Relaxed structures: Pm-3m MgPd(100) on Pm-3n V3Sb(100)

5 cells of MgPd(100) on 2 of V3Sb(100), with [02-1] along [011]; the film is strained by −1.4% and −1.4% in the plane and +2.5% along its normal. The learned potential PET-MAD placed the film on the substrate, for up to three pairs of terminations. DFT then relaxed up to 6 Å on each side of the interface, with the rest of the substrate held and the rest of the film rigid, and the same atoms of each slab alone.

The interface (20 Mg, 20 Pd, 10 Sb and 30 V atoms), relaxed in r2SCAN+rVV10:
80
Lattice="4.8986 4.8986 0 -4.8986 4.8986 0 0 0 38.4" pbc="T T F"
Sb -2.455 7.338 7.448
Sb 2.443 7.338 7.448
V -3.718 4.887 7.843
V -1.191 4.89 7.846
V 1.181 4.887 7.843
V 3.708 4.89 7.846
V -0.004 2.45 8.797
V -0.004 7.348 8.797
V -2.452 3.661 10.031
V 2.446 3.661 10.031
V -2.452 6.132 10.037
V 2.447 6.132 10.037
Sb -0.002 4.897 10.177
Sb 4.897 4.897 10.177
V -0.001 2.447 11.303
V -0.001 7.346 11.303
Sb -2.449 2.449 12.535
Sb 2.449 2.449 12.535
V -3.674 4.899 12.535
V -1.225 4.899 12.535
V 1.225 4.899 12.535
V 3.674 4.899 12.535
V -0.002 2.467 13.783
V 0.002 7.331 13.76
Sb 0.001 0.004 14.879
V 2.446 3.706 14.943
V -2.45 3.658 15.013
Sb -0.01 4.89 15.008
V -2.448 6.115 14.964
V 2.451 6.137 15.009
V -0.031 2.442 16.296
V 0.01 7.327 16.255
V -3.615 4.83 17.176
V 3.693 4.896 17.209
Sb 2.377 2.486 17.374
V 1.163 4.914 17.483
Sb -2.401 2.416 17.627
V -1.153 5.055 17.55
V -0.146 7.929 18.554
V 0.161 1.243 18.757
Pd -0.239 3.506 19.437
Pd -3.125 4.05 19.804
Pd 3.372 4.709 19.942
Pd 0.737 5.971 19.928
Pd -2.237 6.71 19.927
Mg 2.761 6.918 21.39
Mg 1.536 3.817 21.52
Mg -0.273 7.854 21.543
Mg 0.654 0.907 21.564
Mg -1.209 4.91 21.552
Pd -3.179 3.883 23.131
Pd 3.558 4.891 23.099
Pd 0.745 5.897 23.122
Pd -2.265 6.843 23.118
Pd -0.315 2.899 23.199
Mg 0.684 0.936 24.748
Mg -0.297 7.835 24.737
Mg 1.665 3.898 24.763
Mg -1.255 4.906 24.752
Mg 2.647 6.838 24.787
Pd -0.291 2.923 26.411
Pd -3.23 3.903 26.411
Pd 3.628 4.883 26.411
Pd 0.689 5.862 26.411
Pd -2.251 6.842 26.411
Mg 0.689 0.964 27.996
Mg 1.668 3.903 27.996
Mg -1.271 4.883 27.996
Mg 2.648 6.842 27.996
Mg -0.291 7.822 27.996
Pd -0.291 2.924 29.639
Pd -3.23 3.904 29.639
Pd 3.628 4.884 29.639
Pd 0.688 5.864 29.639
Pd -2.251 6.843 29.639
Mg 0.686 0.967 31.141
Mg 1.665 3.906 31.141
Mg -1.274 4.886 31.141
Mg 2.645 6.845 31.141
Mg -0.294 7.825 31.141

The strained slab of Pm-3m MgPd(100) alone (20 Mg and 20 Pd atoms), relaxed in r2SCAN+rVV10:
40
Lattice="4.8986 4.8986 0 -4.8986 4.8986 0 0 0 24" pbc="T T F"
Pd -0.272 2.944 6.415
Pd -3.211 3.924 6.415
Pd 3.647 4.903 6.415
Pd 0.708 5.883 6.415
Pd -2.231 6.863 6.415
Mg 0.708 0.985 7.873
Mg 1.688 3.924 7.873
Mg -1.252 4.903 7.873
Mg 2.667 6.863 7.873
Mg -0.272 7.843 7.873
Pd -0.272 2.944 9.525
Pd -3.211 3.924 9.525
Pd 3.647 4.903 9.525
Pd 0.708 5.883 9.525
Pd -2.231 6.863 9.525
Mg 0.708 0.985 11.117
Mg 1.688 3.924 11.117
Mg -1.252 4.903 11.117
Mg 2.667 6.863 11.117
Mg -0.272 7.843 11.117
Pd -0.272 2.944 12.756
Pd -3.211 3.924 12.756
Pd 3.647 4.903 12.756
Pd 0.708 5.883 12.756
Pd -2.231 6.863 12.756
Mg 0.708 0.985 14.342
Mg 1.688 3.924 14.342
Mg -1.251 4.904 14.342
Mg 2.667 6.863 14.342
Mg -0.272 7.843 14.342
Pd -0.272 2.945 15.984
Pd -3.211 3.925 15.984
Pd 3.647 4.904 15.984
Pd 0.708 5.884 15.984
Pd -2.231 6.864 15.984
Mg 0.705 0.987 17.486
Mg 1.685 3.926 17.486
Mg -1.254 4.906 17.486
Mg 2.665 6.866 17.486
Mg -0.275 7.845 17.486

The interface (20 Mg, 20 Pd, 10 Sb and 30 V atoms), relaxed in r2SCAN+rVV10:
80
Lattice="4.8986 4.8986 0 -4.8986 4.8986 0 0 0 38.4" pbc="T T F"
V -0.029 2.449 7.276
V -0.029 7.348 7.276
Sb -0.001 4.898 8.2
Sb 4.898 4.898 8.2
V -2.452 3.545 8.355
V 2.447 3.545 8.355
V -2.451 6.248 8.364
V 2.448 6.248 8.364
V 0.002 2.45 9.476
V 0.002 7.349 9.476
V -3.678 4.899 10.739
V -1.215 4.9 10.738
V 1.221 4.899 10.739
V 3.683 4.9 10.738
Sb -2.446 2.45 10.81
Sb -2.446 7.349 10.81
V 0.003 2.45 11.999
V 0.003 7.348 11.999
Sb 0 0 13.2
V -2.449 3.674 13.2
V 2.449 3.674 13.2
Sb 0 4.899 13.2
V -2.449 6.123 13.2
V 2.449 6.123 13.2
V -0.005 2.449 14.441
V 0.001 7.348 14.441
Sb 2.446 2.45 15.612
V -1.246 4.904 15.624
V 1.239 4.896 15.633
Sb 2.447 7.348 15.616
V -3.68 4.894 15.685
V 3.673 4.904 15.676
V -0.005 2.444 16.85
V 0 7.353 16.848
V 2.446 3.625 18.035
V -2.47 3.677 18.02
Sb -0.012 4.898 18.023
V 2.446 6.122 18.021
V -2.466 6.172 18.033
Sb 4.886 4.899 18.194
Pd 0.234 2.316 19.471
Pd -0.246 7.479 19.465
Pd 1.451 4.704 20.235
Pd -1.472 5.102 20.236
Pd 2.441 7.352 20.286
Mg 2.442 2.455 21.282
Mg -3.555 4.413 21.553
Mg 3.532 5.395 21.559
Mg -0.435 3.375 21.824
Mg 0.416 6.432 21.824
Pd 1.534 4.409 23.238
Pd -1.554 5.398 23.237
Pd 0.524 1.429 23.278
Pd 2.439 7.354 23.317
Pd -0.542 8.379 23.279
Mg 2.44 2.455 24.875
Mg -0.478 3.45 24.879
Mg -3.445 4.397 24.892
Mg 3.425 5.412 24.892
Mg 0.458 6.358 24.879
Pd 0.48 1.475 26.525
Pd 1.46 4.415 26.525
Pd -1.479 5.394 26.525
Pd 2.44 7.354 26.525
Pd -0.5 8.333 26.525
Mg 2.439 2.455 28.111
Mg -0.5 3.435 28.111
Mg -3.439 4.415 28.111
Mg 3.419 5.394 28.111
Mg 0.48 6.374 28.111
Pd 0.48 1.476 29.753
Pd 1.46 4.416 29.753
Pd -1.479 5.395 29.753
Pd 2.439 7.355 29.753
Pd -0.5 8.334 29.753
Mg 2.437 2.458 31.255
Mg -0.502 3.438 31.255
Mg -3.442 4.418 31.255
Mg 3.416 5.397 31.255
Mg 0.477 6.377 31.255

The interface (20 Mg, 20 Pd, 10 Sb and 30 V atoms), relaxed in r2SCAN+rVV10:
80
Lattice="4.8986 4.8986 0 -4.8986 4.8986 0 0 0 38.4" pbc="T T F"
Sb -2.455 7.338 7.306
Sb 2.443 7.338 7.306
V -3.718 4.887 7.702
V -1.191 4.89 7.705
V 1.181 4.887 7.702
V 3.708 4.89 7.705
V -0.004 2.45 8.656
V -0.004 7.348 8.656
V -2.452 3.661 9.889
V 2.446 3.661 9.889
V -2.452 6.132 9.896
V 2.447 6.132 9.896
Sb -0.002 4.897 10.035
Sb 4.897 4.897 10.035
V -0.001 2.447 11.162
V -0.001 7.346 11.162
Sb -2.449 2.449 12.394
Sb 2.449 2.449 12.394
V -3.674 4.899 12.394
V -1.225 4.899 12.394
V 1.225 4.899 12.394
V 3.674 4.899 12.394
V -0.002 2.448 13.616
V 0.001 7.344 13.616
V -2.456 3.688 14.818
Sb 0 4.896 14.763
V 2.457 6.104 14.816
Sb 0 9.794 14.834
V 2.445 3.648 14.873
V -2.444 6.143 14.872
V 0.013 2.426 16.104
V -0.012 7.364 16.105
V 1.268 4.841 17.095
V -1.266 4.946 17.095
Sb 2.449 7.343 17.264
V -3.813 4.837 17.352
V 3.815 4.951 17.355
Sb -2.449 7.343 17.504
V -0.136 3.32 18.386
V 0.138 6.461 18.388
Mg 0.501 1.316 20.096
Mg 1.575 4.498 20.12
Mg -1.572 5.274 20.12
Mg 2.452 7.334 20.149
Mg -0.497 8.46 20.097
Pd -0.429 3.366 21.623
Pd 0.432 6.406 21.622
Pd -2.447 7.335 21.698
Pd -3.436 4.373 21.787
Pd 3.44 5.398 21.788
Mg 0.52 1.467 23.334
Mg 1.459 4.406 23.296
Mg -1.455 5.365 23.296
Mg 2.451 7.334 23.317
Mg -0.515 8.303 23.335
Pd -0.486 3.418 24.925
Pd -3.425 4.383 24.942
Pd 3.43 5.386 24.942
Pd 0.49 6.352 24.925
Pd -2.447 7.334 24.952
Mg 0.492 1.456 26.582
Mg 1.472 4.395 26.582
Mg -1.468 5.375 26.582
Mg 2.451 7.334 26.582
Mg -0.488 8.314 26.582
Pd -0.486 3.416 28.149
Pd -3.425 4.395 28.149
Pd 3.433 5.375 28.149
Pd 0.494 6.355 28.149
Pd -2.446 7.334 28.149
Mg 0.492 1.455 29.789
Mg 1.472 4.394 29.789
Mg -1.468 5.374 29.789
Mg 2.451 7.333 29.789
Mg -0.488 8.313 29.789
Pd -0.488 3.414 31.231
Pd -3.428 4.394 31.231
Pd 3.43 5.373 31.231
Pd 0.491 6.353 31.231
Pd -2.448 7.333 31.231

The strained slab of Pm-3m MgPd(100) alone (20 Mg and 20 Pd atoms), relaxed in r2SCAN+rVV10:
40
Lattice="4.8986 4.8986 0 -4.8986 4.8986 0 0 0 24" pbc="T T F"
Mg 0.493 1.45 6.454
Mg 1.473 4.389 6.454
Mg -1.466 5.369 6.454
Mg 2.453 7.328 6.455
Mg -0.486 8.308 6.454
Pd -0.486 3.409 7.954
Pd -3.426 4.389 7.954
Pd 3.433 5.369 7.954
Pd 0.493 6.348 7.954
Pd -2.446 7.328 7.954
Mg 0.493 1.45 9.593
Mg 1.473 4.389 9.593
Mg -1.466 5.368 9.593
Mg 2.453 7.328 9.593
Mg -0.486 8.307 9.593
Pd -0.486 3.409 11.204
Pd -3.426 4.388 11.204
Pd 3.432 5.368 11.203
Pd 0.493 6.348 11.204
Pd -2.446 7.328 11.204
Mg 0.493 1.449 12.839
Mg 1.472 4.388 12.839
Mg -1.467 5.368 12.839
Mg 2.452 7.327 12.839
Mg -0.487 8.307 12.839
Pd -0.485 3.409 14.407
Pd -3.425 4.389 14.407
Pd 3.433 5.369 14.407
Pd 0.494 6.348 14.407
Pd -2.445 7.328 14.407
Mg 0.493 1.448 16.046
Mg 1.472 4.387 16.046
Mg -1.467 5.367 16.046
Mg 2.452 7.327 16.046
Mg -0.487 8.306 16.046
Pd -0.488 3.408 17.488
Pd -3.427 4.387 17.488
Pd 3.431 5.367 17.488
Pd 0.492 6.347 17.488
Pd -2.447 7.326 17.488
